Relaxed structures: P-6m2 NbN(10-11) on P42/mnm CoF2(100)

4 cells of NbN(10-11) on 3 of CoF2(100), with [1-210] along [01-1]; the film is strained by +2.6% and −5.0% in the plane and +0.6% along its normal. The learned potential PET-MAD placed the film on the substrate, for up to three pairs of terminations. DFT then relaxed up to 6 Å on each side of the interface, with the rest of the substrate held and the rest of the film rigid, and the same atoms of each slab alone.

The interface (24 Co, 48 F, 28 N and 28 Nb atoms), relaxed in r2SCAN+rVV10:
128
Lattice="3.1789 4.6316 0 -6.3578 4.6316 0 0 0 44.8" pbc="T T F"
F -0.003 1.695 6.57
F -3.181 6.327 6.57
F -0.003 6.327 6.57
Co -1.591 2.273 7.525
Co -4.77 6.904 7.525
Co -1.591 6.904 7.525
F -3.179 3.332 8.402
F 0 3.332 8.402
F -3.179 7.963 8.402
F -4.769 5.594 9.022
F -1.59 5.594 9.022
F 1.589 5.594 9.022
Co -0.001 0.003 9.902
Co -3.179 4.634 9.902
Co -0.001 4.634 9.902
F -4.77 3.704 10.801
F -1.591 3.704 10.801
F 1.588 3.704 10.801
F 0 1.393 11.337
F -3.179 6.025 11.337
F 0 6.025 11.337
Co -1.589 2.316 12.243
Co 1.589 2.316 12.243
Co -1.589 6.947 12.243
F -3.179 3.226 13.153
F 0 3.226 13.153
F -3.179 7.858 13.153
F -4.768 5.542 13.649
F -1.589 5.542 13.649
F 1.589 5.542 13.649
Co 0 0 14.559
Co -3.179 4.632 14.559
Co 0 4.632 14.559
F -4.768 3.721 15.469
F -1.589 3.721 15.469
F 1.589 3.721 15.469
F 0 1.405 15.964
F -3.179 6.037 15.964
F 0 6.037 15.964
Co -1.589 2.316 16.875
Co 1.589 2.316 16.875
Co -1.589 6.947 16.875
F -3.179 3.226 17.785
F 0 3.226 17.785
F -3.179 7.858 17.785
F -4.768 5.542 18.28
F -1.589 5.542 18.28
F 1.589 5.542 18.28
Co 0 0 19.19
Co -3.179 4.632 19.19
Co 0 4.632 19.19
F -4.735 3.713 20.145
F -1.633 3.706 20.147
F 1.595 3.768 20.114
F 0.014 1.518 20.469
F -3.112 6.139 20.496
F -0.059 5.891 20.764
Co -1.557 2.281 21.53
Co -4.725 6.953 21.483
Co -1.676 6.99 21.653
F 0.02 3.153 22.437
F -4.668 5.278 22.511
F -3.227 7.743 22.596
F 1.888 5.315 22.721
F -3.198 2.622 22.805
Co -0.038 5.064 23.023
F -1.973 5.284 23.026
Co -6.032 4.888 23.948
Co -3.634 4.944 24.245
F -0.068 3.966 24.923
F -1.604 1.536 25.013
F -2.354 7.123 25.012
Nb -5.122 4.068 26.418
Nb -1.164 2.937 26.513
Nb 0.428 5.252 26.538
Nb -3.563 6.374 26.494
N 2.231 3.924 26.823
N 0.658 1.605 26.858
N -3.285 2.726 26.858
N -1.702 5.04 26.874
Nb -0.507 0.704 28.394
Nb 1.074 3.024 28.406
Nb -2.914 4.178 28.412
Nb -1.319 6.499 28.414
N -1.091 2.856 28.684
N -5.07 4.019 28.702
N 0.5 5.174 28.69
N -3.483 6.323 28.692
Nb -2.282 1.986 30.325
Nb -0.694 4.303 30.326
Nb -4.671 5.459 30.327
Nb -3.079 7.777 30.325
N -0.469 0.656 30.627
N 1.12 2.973 30.63
N -2.849 4.127 30.631
N -1.26 6.444 30.633
Nb -0.076 2.106 32.244
Nb -4.05 3.264 32.244
Nb 1.514 4.422 32.244
Nb -2.46 5.58 32.244
N -2.232 1.937 32.556
N -0.642 4.253 32.556
N -4.616 5.411 32.556
N -3.027 7.727 32.556
Nb -1.845 3.39 34.164
Nb -5.819 4.548 34.164
Nb -0.256 5.706 34.164
Nb -4.229 6.864 34.164
N -0.024 2.059 34.47
N -3.997 3.217 34.47
N 1.566 4.375 34.47
N -2.408 5.533 34.47
Nb -1.216 1.19 36.096
Nb 0.373 3.506 36.096
Nb -3.6 4.664 36.096
Nb -2.011 6.98 36.096
N -1.791 3.343 36.385
N -5.764 4.501 36.385
N -0.201 5.659 36.385
N -4.175 6.817 36.385
Nb -3.013 2.515 37.982
Nb -1.423 4.83 37.982
Nb -5.397 5.988 37.982
Nb -3.808 8.304 37.982
N -1.09 1.081 38.215
N 0.5 3.397 38.215
N -3.474 4.555 38.215
N -1.885 6.871 38.215

The strained slab of P-6m2 NbN(10-11) alone (28 N and 28 Nb atoms), relaxed in r2SCAN+rVV10:
56
Lattice="3.1789 4.6316 0 -6.3578 4.6316 0 0 0 25.6" pbc="T T F"
Nb -1.167 2.912 6.928
Nb -5.141 4.07 6.928
Nb 0.422 5.228 6.928
Nb -3.552 6.386 6.928
N 0.631 1.612 7.263
N -3.342 2.77 7.263
N 2.221 3.928 7.263
N -1.753 5.086 7.263
Nb -0.539 0.721 8.816
Nb 1.05 3.037 8.816
Nb -2.923 4.195 8.816
Nb -1.334 6.511 8.816
N -1.119 2.874 9.094
N -5.093 4.032 9.094
N 0.471 5.189 9.094
N -3.503 6.347 9.094
Nb -2.292 1.994 10.738
Nb -0.702 4.31 10.738
Nb -4.676 5.468 10.738
Nb -3.087 7.783 10.737
N -0.477 0.662 11.041
N 1.112 2.978 11.041
N -2.862 4.136 11.041
N -1.272 6.452 11.041
Nb -0.085 2.113 12.654
Nb -4.059 3.271 12.654
Nb 1.504 4.428 12.654
Nb -2.469 5.586 12.654
N -2.241 1.944 12.966
N -0.652 4.26 12.966
N -4.625 5.418 12.966
N -3.036 7.734 12.966
Nb -1.854 3.397 14.575
Nb -5.828 4.555 14.575
Nb -0.265 5.713 14.575
Nb -4.239 6.87 14.575
N -0.033 2.066 14.88
N -4.006 3.224 14.88
N 1.557 4.382 14.88
N -2.417 5.54 14.88
Nb -1.226 1.197 16.507
Nb 0.364 3.513 16.507
Nb -3.61 4.671 16.507
Nb -2.02 6.987 16.507
N -1.8 3.35 16.795
N -5.774 4.508 16.795
N -0.211 5.666 16.795
N -4.184 6.824 16.795
Nb -3.022 2.522 18.393
Nb -1.433 4.837 18.393
Nb -5.406 5.995 18.393
Nb -3.817 8.311 18.393
N -1.099 1.088 18.625
N 0.49 3.404 18.625
N -3.483 4.562 18.625
N -1.894 6.878 18.625
